Relaxed structures from a DFT study of interstitial H at the (112)[1-10] symmetric tilt grain boundary in C11b WSi2

They can include metastable forms and reference structures, such as a clean host or a free molecule. Learned potentials proposed many of the starting structures, and made any amorphous part.

A slab (HSi112W56), relaxed in r2SCAN with the first 20 atoms held:
169
Lattice="9.0838 0 0 4.5419 9.0292 0 0 0 40.47" pbc="T T F"
Si 5.676 2.762 17.906
Si 10.218 2.762 17.906
Si 5.676 7.276 17.906
Si 10.218 7.276 17.906
Si 3.405 4.038 18.129
Si 7.947 4.038 18.129
Si 7.947 8.552 18.129
Si 12.489 8.552 18.129
W 1.134 0.542 19.252
W 5.676 0.542 19.252
W 5.676 5.057 19.252
W 10.218 5.057 19.252
Si 3.405 4.036 20.371
Si 7.947 4.036 20.371
Si 7.947 8.551 20.371
Si 12.489 8.551 20.371
Si 5.676 2.761 20.596
Si 10.218 2.761 20.596
Si 5.676 7.275 20.596
Si 10.218 7.275 20.596
Si 3.405 2.213 6.5
Si 7.947 2.213 6.5
Si 3.405 6.727 6.5
Si 7.947 6.727 6.5
W 5.676 2.812 7.373
W 10.218 2.812 7.373
W 5.676 7.327 7.373
W 10.218 7.327 7.373
Si 3.405 4.01 7.985
Si 7.947 4.01 7.985
Si 7.947 8.525 7.985
Si 12.489 8.525 7.985
Si 1.134 0.6 8.484
Si 5.676 0.6 8.484
Si 5.676 5.115 8.484
Si 10.218 5.115 8.484
W 3.405 1.739 9.261
W 7.947 1.739 9.261
W 3.405 6.254 9.261
W 7.947 6.254 9.261
Si 5.676 2.852 9.884
Si 10.218 2.852 9.884
Si 5.676 7.367 9.884
Si 10.218 7.367 9.884
Si 3.405 3.995 10.536
Si 7.947 3.995 10.536
Si 7.947 8.51 10.536
Si 12.489 8.51 10.536
W 1.134 0.604 11.209
W 5.676 0.604 11.209
W 5.676 5.119 11.209
W 10.218 5.119 11.209
Si 3.405 1.728 11.84
Si 7.947 1.728 11.84
Si 3.405 6.243 11.84
Si 7.947 6.243 11.84
Si 5.676 2.861 12.527
Si 10.218 2.861 12.527
Si 5.676 7.376 12.527
Si 10.218 7.376 12.527
W 3.405 3.992 13.15
W 7.947 3.992 13.15
W 7.947 8.506 13.15
W 12.489 8.506 13.15
Si 1.134 0.593 13.813
Si 5.676 0.593 13.813
Si 5.676 5.107 13.813
Si 10.218 5.107 13.813
Si 3.405 1.728 14.491
Si 7.947 1.728 14.491
Si 3.405 6.242 14.491
Si 7.947 6.242 14.491
W 5.676 2.853 15.15
W 10.218 2.853 15.15
W 5.676 7.367 15.15
W 10.218 7.367 15.15
Si 3.405 3.988 15.691
Si 7.947 3.988 15.691
Si 7.947 8.503 15.691
Si 12.489 8.503 15.691
Si 1.134 0.586 16.48
Si 5.676 0.586 16.48
Si 5.676 5.101 16.48
Si 10.218 5.101 16.48
W 3.405 1.722 17.039
W 7.947 1.722 17.039
W 3.405 6.237 17.039
W 7.947 6.237 17.039
W 3.407 1.72 21.465
W 7.949 1.72 21.464
W 3.407 6.235 21.465
W 7.949 6.235 21.464
Si 1.136 0.584 22.018
Si 5.678 0.584 22.018
Si 5.678 5.099 22.018
Si 10.22 5.099 22.018
Si 3.407 3.986 22.809
Si 7.949 3.986 22.809
Si 7.949 8.501 22.809
Si 12.491 8.5 22.809
W 5.678 2.85 23.353
W 10.22 2.85 23.353
W 5.678 7.365 23.353
W 10.221 7.365 23.353
Si 3.408 1.729 24.011
Si 7.95 1.728 24.01
Si 3.408 6.243 24.011
Si 7.95 6.243 24.01
Si 1.137 0.59 24.683
Si 5.679 0.59 24.683
Si 5.679 5.105 24.683
Si 10.221 5.105 24.683
W 3.408 3.991 25.356
W 7.95 3.99 25.355
W 7.95 8.506 25.356
W 12.492 8.505 25.357
Si 5.68 2.867 25.974
Si 10.222 2.868 25.974
Si 5.679 7.382 25.976
Si 10.222 7.382 25.976
Si 3.409 1.73 26.659
Si 7.951 1.729 26.659
Si 3.409 6.244 26.662
Si 7.951 6.243 26.657
W 1.139 0.61 27.296
W 5.68 0.61 27.296
W 5.679 5.127 27.294
W 10.223 5.126 27.294
Si 3.41 4.002 27.958
Si 7.952 4 27.955
Si 7.952 8.514 27.956
Si 12.493 8.514 27.958
Si 5.679 2.862 28.617
Si 10.224 2.862 28.617
Si 5.682 7.376 28.625
Si 10.222 7.376 28.625
W 3.41 1.74 29.261
W 7.952 1.737 29.257
W 3.41 6.261 29.271
W 7.952 6.252 29.257
Si 1.137 0.615 29.918
Si 5.683 0.615 29.918
Si 5.681 5.133 29.922
Si 10.224 5.133 29.921
Si 3.411 3.996 30.587
Si 7.952 3.979 30.578
Si 7.952 8.501 30.575
Si 12.494 8.507 30.596
W 5.679 2.877 31.196
W 10.225 2.877 31.196
W 5.702 7.39 31.219
W 10.202 7.39 31.219
Si 7.952 1.742 31.973
Si 3.411 1.766 31.972
Si 7.952 6.217 31.952
Si 3.41 6.268 31.991
Si 1.161 0.656 32.476
Si 5.66 0.655 32.476
Si 5.677 5.14 32.48
Si 10.228 5.14 32.48
W 7.952 3.927 33.09
W 3.411 3.958 33.096
W 7.952 8.42 33.093
W 12.494 8.489 33.096
H 7.953 6.728 33.687
Si 5.681 3.341 33.964
Si 10.223 3.341 33.964
Si 5.658 7.915 33.97
Si 10.247 7.915 33.969
